Relaxed structures from a DFT study of MoCp(CO)2(NO) adsorbed on Mo(321)

They can include metastable forms and reference structures, such as a clean host or a free molecule. Learned potentials proposed many of the starting structures, and made any amorphous part.

A slab (C7H5Mo100NO3), relaxed in rev-vdW-DF2 with the first 45 atoms held:
116
Lattice="13.6343 0 0 -5.9991 12.2436 0 0 0 25" pbc="T T F"
Mo 0 0 6
Mo 2.363 1.36 6
Mo 4.727 2.721 6
Mo 7.09 4.081 6
Mo 9.453 5.442 6
Mo -1.818 6.802 6
Mo 0.545 8.162 6
Mo 2.909 9.523 6
Mo 5.272 10.883 6
Mo 9.271 0.291 6.841
Mo 11.635 1.652 6.841
Mo 0.364 3.012 6.841
Mo 2.727 4.373 6.841
Mo 5.09 5.733 6.841
Mo 7.453 7.093 6.841
Mo -3.818 8.454 6.841
Mo -1.454 9.814 6.841
Mo 0.909 11.175 6.841
Mo 4.908 0.583 7.683
Mo 7.272 1.943 7.683
Mo 9.635 3.304 7.683
Mo -1.636 4.664 7.683
Mo 0.727 6.025 7.683
Mo 3.09 7.385 7.683
Mo 5.454 8.745 7.683
Mo 7.817 10.106 7.683
Mo -3.454 11.466 7.683
Mo 0.545 0.875 8.525
Mo 2.909 2.235 8.525
Mo 5.272 3.595 8.525
Mo 7.635 4.956 8.525
Mo 9.998 6.316 8.525
Mo -1.272 7.677 8.525
Mo 1.091 9.037 8.525
Mo 3.454 10.397 8.525
Mo 5.817 11.758 8.525
Mo 9.817 1.166 9.366
Mo 12.18 2.526 9.366
Mo 0.909 3.887 9.366
Mo 3.272 5.247 9.366
Mo 5.636 6.608 9.366
Mo 7.999 7.968 9.366
Mo -3.272 9.328 9.366
Mo -0.909 10.689 9.366
Mo 1.454 12.049 9.366
Mo 3.088 0.11 10.184
Mo 5.465 1.473 10.192
Mo 7.84 2.837 10.216
Mo 10.207 4.185 10.234
Mo -1.082 5.556 10.223
Mo 1.279 6.915 10.211
Mo 3.634 8.275 10.215
Mo 5.997 9.622 10.209
Mo -5.266 10.986 10.199
Mo 12.376 0.396 11.033
Mo 1.09 1.784 11.127
Mo 3.469 3.157 11.074
Mo 5.864 4.502 11.055
Mo 8.233 5.853 11.08
Mo -3.051 7.213 11.074
Mo -0.694 8.599 11.073
Mo 1.652 9.957 11.072
Mo 4.008 11.299 11.059
Mo 8.022 0.721 11.913
Mo 10.419 2.05 11.936
Mo 1.473 4.81 11.913
Mo 3.846 6.143 11.909
Mo 6.195 7.475 11.894
Mo 8.565 8.839 11.902
Mo -2.706 10.214 11.883
Mo -0.354 11.597 11.927
Mo -0.846 3.441 11.952
Mo 3.645 0.987 12.673
Mo 6.027 2.374 12.746
Mo 6.495 10.449 12.67
Mo -4.714 11.786 12.716
Mo 8.425 3.699 12.788
Mo 10.785 5.038 12.806
Mo -0.542 6.501 12.772
Mo 1.817 7.796 12.765
Mo 4.161 9.14 12.755
Mo 3.999 3.999 13.462
Mo 6.378 5.329 13.48
Mo 8.701 6.735 13.495
Mo -2.545 8.092 13.508
Mo -0.185 9.462 13.507
Mo 2.126 10.788 13.493
Mo 4.428 12.12 13.482
Mo 12.846 0.941 13.603
Mo 1.671 2.554 13.687
Mo 1.975 5.63 14.233
Mo 4.398 6.991 14.23
Mo 6.077 0.335 14.256
Mo 8.541 1.564 14.256
Mo 10.971 2.847 14.293
Mo -0.256 4.415 14.258
Mo 6.621 8.324 14.255
Mo -4.519 9.748 14.293
Mo -2.291 11.072 14.319
C 7.603 11.336 14.643
C 3.145 0.886 14.807
N 0.103 2.113 15.019
O 7.183 10.138 15.258
O 4.335 0.648 15.487
Mo 1.208 0.485 15.621
O -0.911 2.998 15.659
H 8.603 10.235 17.397
H -2.638 11.507 17.439
C -4.875 11.305 17.498
C -3.616 11.973 17.52
C 0.099 0.043 17.628
H 6.664 12.099 17.612
C 2.14 1.128 17.674
C 0.731 1.32 17.736
H 2.899 1.906 17.689
H 0.216 2.275 17.804

A slab (C7H5Mo100NO3), relaxed in rev-vdW-DF2 with the first 45 atoms held:
116
Lattice="13.6343 0 0 -5.9991 12.2436 0 0 0 25" pbc="T T F"
Mo 0 0 6
Mo 2.363 1.36 6
Mo 4.727 2.721 6
Mo 7.09 4.081 6
Mo 9.453 5.442 6
Mo -1.818 6.802 6
Mo 0.545 8.162 6
Mo 2.909 9.523 6
Mo 5.272 10.883 6
Mo 9.271 0.291 6.841
Mo 11.635 1.652 6.841
Mo 0.364 3.012 6.841
Mo 2.727 4.373 6.841
Mo 5.09 5.733 6.841
Mo 7.453 7.093 6.841
Mo -3.818 8.454 6.841
Mo -1.454 9.814 6.841
Mo 0.909 11.175 6.841
Mo 4.908 0.583 7.683
Mo 7.272 1.943 7.683
Mo 9.635 3.304 7.683
Mo -1.636 4.664 7.683
Mo 0.727 6.025 7.683
Mo 3.09 7.385 7.683
Mo 5.454 8.745 7.683
Mo 7.817 10.106 7.683
Mo -3.454 11.466 7.683
Mo 0.545 0.875 8.525
Mo 2.909 2.235 8.525
Mo 5.272 3.595 8.525
Mo 7.635 4.956 8.525
Mo 9.998 6.316 8.525
Mo -1.272 7.677 8.525
Mo 1.091 9.037 8.525
Mo 3.454 10.397 8.525
Mo 5.817 11.758 8.525
Mo 9.817 1.166 9.366
Mo 12.18 2.526 9.366
Mo 0.909 3.887 9.366
Mo 3.272 5.247 9.366
Mo 5.636 6.608 9.366
Mo 7.999 7.968 9.366
Mo -3.272 9.328 9.366
Mo -0.909 10.689 9.366
Mo 1.454 12.049 9.366
Mo 3.103 0.117 10.204
Mo 5.461 1.478 10.196
Mo 7.839 2.834 10.216
Mo 10.187 4.197 10.233
Mo -1.087 5.543 10.223
Mo 1.279 6.915 10.22
Mo 3.649 8.276 10.221
Mo 6.009 9.642 10.211
Mo -5.271 10.994 10.209
Mo 3.486 3.153 11.048
Mo 12.373 0.414 11.079
Mo 1.117 1.792 11.066
Mo 5.863 4.506 11.06
Mo 8.22 5.863 11.086
Mo -3.058 7.213 11.081
Mo -0.694 8.575 11.068
Mo 1.67 9.936 11.075
Mo 4.035 11.29 11.065
Mo 8.01 0.677 11.868
Mo -0.917 3.427 11.902
Mo 1.468 4.8 11.918
Mo 3.85 6.151 11.899
Mo 6.197 7.526 11.896
Mo 8.581 8.868 11.909
Mo -2.69 10.213 11.892
Mo -0.349 11.591 11.889
Mo 10.38 2.031 11.952
Mo 6.02 2.374 12.728
Mo 6.552 10.551 12.742
Mo -4.637 11.918 12.719
Mo 3.677 1.008 12.754
Mo 8.396 3.706 12.789
Mo 10.784 5.062 12.813
Mo -0.545 6.44 12.781
Mo 1.822 7.776 12.776
Mo 4.187 9.168 12.759
Mo 1.682 2.633 13.448
Mo 4.01 3.974 13.476
Mo 6.349 5.321 13.491
Mo 8.69 6.721 13.501
Mo -2.558 8.063 13.51
Mo -0.222 9.396 13.479
Mo 2.156 10.778 13.465
Mo 13.022 1.225 13.591
Mo 4.49 12.117 13.687
Mo 6.107 0.171 14.224
Mo 2.023 5.641 14.221
Mo 4.406 6.982 14.233
Mo 6.636 8.263 14.247
Mo -4.525 9.809 14.207
Mo -2.205 11.016 14.229
Mo 8.271 1.514 14.325
Mo 10.89 2.757 14.335
Mo -0.309 4.231 14.292
C 6.446 11.587 14.696
O 7.096 10.31 14.917
N 10.021 1.179 15.503
C -0.916 2.427 15.602
Mo 11.859 0.683 16.111
O 8.819 1.29 16.241
O -0.322 3.433 16.195
H 5.766 10.197 17.449
H -5.454 11.415 17.356
C 5.973 11.226 17.732
C 7.247 11.869 17.683
C 13.074 0.978 18.092
H 0.214 1.739 18.139
C 5.017 12.184 18.175
H 3.946 12.022 18.268
C 11.694 1.173 18.404
H 11.238 2.107 18.723
